Relaxed structures: Fm-3m NaBr(100) on P-421m BaS3(100)

5 cells of NaBr(100) on 3 of BaS3(100), with [011] along [001]; the film is strained by +0.0% and −1.1% in the plane and +0.4% along its normal. The learned potential PET-MAD placed the film on the substrate, for up to three pairs of terminations. DFT then relaxed up to 6 Å on each side of the interface, with the rest of the substrate held and the rest of the film rigid, and the same atoms of each slab alone.

The interface (18 Ba, 35 Br, 35 Na and 54 S atoms), relaxed in r2SCAN+rVV10:
142
Lattice="4.1638 0 0 0 20.6065 0 0 0 53.76" pbc="T T F"
S 2.135 1.434 6.816
S 2.135 8.303 6.816
S 2.135 15.172 6.816
S 3.255 0.137 7.952
S 3.255 7.006 7.952
S 3.255 13.875 7.952
Ba 4.144 3.363 8.286
Ba 4.144 10.231 8.286
Ba 4.144 17.1 8.286
S 2.137 5.71 9.202
S 2.137 12.579 9.202
S 2.137 19.448 9.202
S 1.987 2.168 10.358
S 1.987 9.037 10.358
S 1.987 15.905 10.358
Ba 4.136 6.821 11.517
Ba 4.136 13.69 11.517
Ba 4.136 20.559 11.517
S 0.856 3.409 11.585
S 0.856 10.277 11.585
S 0.856 17.146 11.585
S 1.986 4.665 12.777
S 1.986 11.534 12.777
S 1.986 18.403 12.777
S 2.177 1.231 13.75
S 2.177 8.1 13.75
S 2.177 14.969 13.75
S 3.3 0 14.981
Ba 0 3.434 14.981
S 3.3 6.869 14.981
Ba 0 10.303 14.981
S 3.3 13.738 14.981
Ba 0 17.172 14.981
S 2.177 5.638 16.212
S 2.177 12.507 16.212
S 2.177 19.376 16.212
S 1.986 2.204 17.184
S 1.986 9.072 17.184
S 1.986 15.941 17.184
Ba 0 0 18.415
S 0.864 3.434 18.415
Ba 0 6.869 18.415
S 0.864 10.303 18.415
Ba 0 13.738 18.415
S 0.864 17.172 18.415
S 1.986 4.665 19.646
S 1.986 11.534 19.646
S 1.986 18.403 19.646
S 2.177 1.231 20.619
S 2.177 8.1 20.619
S 2.177 14.969 20.619
S 3.306 -0.001 21.841
S 3.305 6.856 21.831
Ba 0.01 10.268 21.823
S 3.306 13.721 21.821
Ba 0.013 3.409 21.912
Ba 0.024 17.15 21.886
S 2.171 12.471 23.039
S 2.175 5.635 23.073
S 2.178 19.37 23.079
S 1.993 9.103 24.033
S 2.01 15.897 24.102
S 1.982 2.258 24.223
Ba 0.013 13.623 25.122
Ba 4.144 6.909 25.172
S 0.853 10.372 25.244
Ba 4.154 20.531 25.214
S 0.868 17.173 25.314
S 0.844 3.561 25.425
S 2.047 18.46 26.419
S 2.031 4.897 26.472
S 2.043 11.544 26.465
Br 3.786 7.956 28.536
Br 3.792 20.564 28.737
Na 1.708 10.175 28.878
Na 1.716 5.856 29.124
Br 3.811 16.209 29.127
Na 1.677 18.281 29.092
Na 1.744 2.008 29.163
Br 3.812 12.292 29.262
Br 3.842 3.898 29.418
Na 1.731 14.244 29.396
Na 3.807 8.056 32.043
Br 1.722 10.071 31.99
Br 1.725 18.39 32.034
Na 3.81 20.439 32.041
Br 1.732 1.826 32.143
Br 1.73 6.048 32.108
Na 3.804 12.156 32.11
Na 3.806 16.3 32.067
Na 3.813 3.933 32.183
Br 1.724 14.248 32.227
Na 1.726 1.875 35.062
Br 3.808 3.936 35.062
Na 1.726 5.997 35.062
Br 3.808 8.057 35.062
Na 1.726 10.118 35.062
Br 3.808 12.179 35.062
Na 1.726 14.239 35.062
Br 3.808 16.3 35.062
Na 1.726 18.361 35.062
Br 3.808 20.421 35.062
Br 1.726 1.875 38.02
Na 3.808 3.936 38.02
Br 1.726 5.997 38.02
Na 3.808 8.057 38.02
Br 1.726 10.118 38.02
Na 3.808 12.179 38.02
Br 1.726 14.239 38.02
Na 3.808 16.3 38.02
Br 1.726 18.361 38.02
Na 3.808 20.421 38.02
Na 1.726 1.875 40.978
Br 3.808 3.936 40.978
Na 1.726 5.997 40.978
Br 3.808 8.057 40.978
Na 1.726 10.118 40.978
Br 3.808 12.179 40.978
Na 1.726 14.239 40.978
Br 3.808 16.3 40.978
Na 1.726 18.361 40.978
Br 3.808 20.421 40.978
Br 1.726 1.872 43.917
Br 1.726 5.994 43.917
Br 1.726 10.115 43.917
Br 1.726 14.236 43.917
Br 1.726 18.358 43.917
Na 3.816 3.938 43.955
Na 3.816 8.059 43.955
Na 3.816 12.181 43.955
Na 3.816 16.302 43.955
Na 3.816 20.423 43.955
Na 1.729 1.872 46.822
Na 1.729 5.993 46.822
Na 1.729 10.115 46.822
Na 1.729 14.236 46.822
Na 1.729 18.357 46.822
Br 3.81 3.931 46.955
Br 3.81 8.052 46.955
Br 3.81 12.173 46.955
Br 3.81 16.295 46.955
Br 3.81 20.416 46.955

The strained slab of Fm-3m NaBr(100) alone (35 Br and 35 Na atoms), relaxed in r2SCAN+rVV10:
70
Lattice="4.1638 0 0 0 20.6065 0 0 0 32" pbc="T T F"
Br 3.808 3.937 7.07
Br 3.808 8.059 7.068
Br 3.809 12.18 7.07
Br 3.81 16.301 7.071
Br 3.809 20.422 7.067
Na 1.728 1.879 7.202
Na 1.728 5.999 7.204
Na 1.723 10.123 7.202
Na 1.729 14.241 7.213
Na 1.729 18.363 7.204
Br 1.72 1.873 10.101
Na 3.804 3.934 10.058
Br 1.725 5.997 10.098
Na 3.805 8.058 10.054
Br 1.721 10.119 10.101
Na 3.804 12.181 10.056
Br 1.723 14.24 10.098
Na 3.806 16.301 10.055
Br 1.724 18.361 10.101
Na 3.803 20.421 10.056
Na 1.724 1.877 13.04
Br 3.806 3.938 13.04
Na 1.724 5.999 13.04
Br 3.806 8.059 13.04
Na 1.724 10.12 13.04
Br 3.806 12.181 13.04
Na 1.724 14.241 13.04
Br 3.806 16.302 13.04
Na 1.724 18.363 13.04
Br 3.806 20.423 13.04
Br 1.724 1.877 15.998
Na 3.806 3.938 15.998
Br 1.724 5.999 15.998
Na 3.806 8.059 15.998
Br 1.724 10.12 15.998
Na 3.806 12.181 15.998
Br 1.724 14.241 15.998
Na 3.806 16.302 15.998
Br 1.724 18.363 15.998
Na 3.806 20.423 15.998
Na 1.724 1.877 18.956
Br 3.806 3.938 18.956
Na 1.724 5.999 18.956
Br 3.806 8.059 18.956
Na 1.724 10.12 18.956
Br 3.806 12.181 18.956
Na 1.724 14.241 18.956
Br 3.806 16.302 18.956
Na 1.724 18.363 18.956
Br 3.806 20.423 18.956
Br 1.724 1.874 21.895
Na 3.814 3.94 21.933
Br 1.724 5.996 21.895
Na 3.814 8.061 21.933
Br 1.724 10.117 21.895
Na 3.814 12.183 21.933
Br 1.724 14.238 21.895
Na 3.814 16.304 21.933
Br 1.724 18.36 21.895
Na 3.814 20.425 21.933
Na 1.727 1.874 24.8
Na 1.727 5.995 24.8
Na 1.727 10.117 24.8
Na 1.727 14.238 24.8
Na 1.727 18.359 24.8
Br 3.807 3.933 24.933
Br 3.807 8.054 24.933
Br 3.807 12.175 24.933
Br 3.807 16.297 24.933
Br 3.807 20.418 24.933
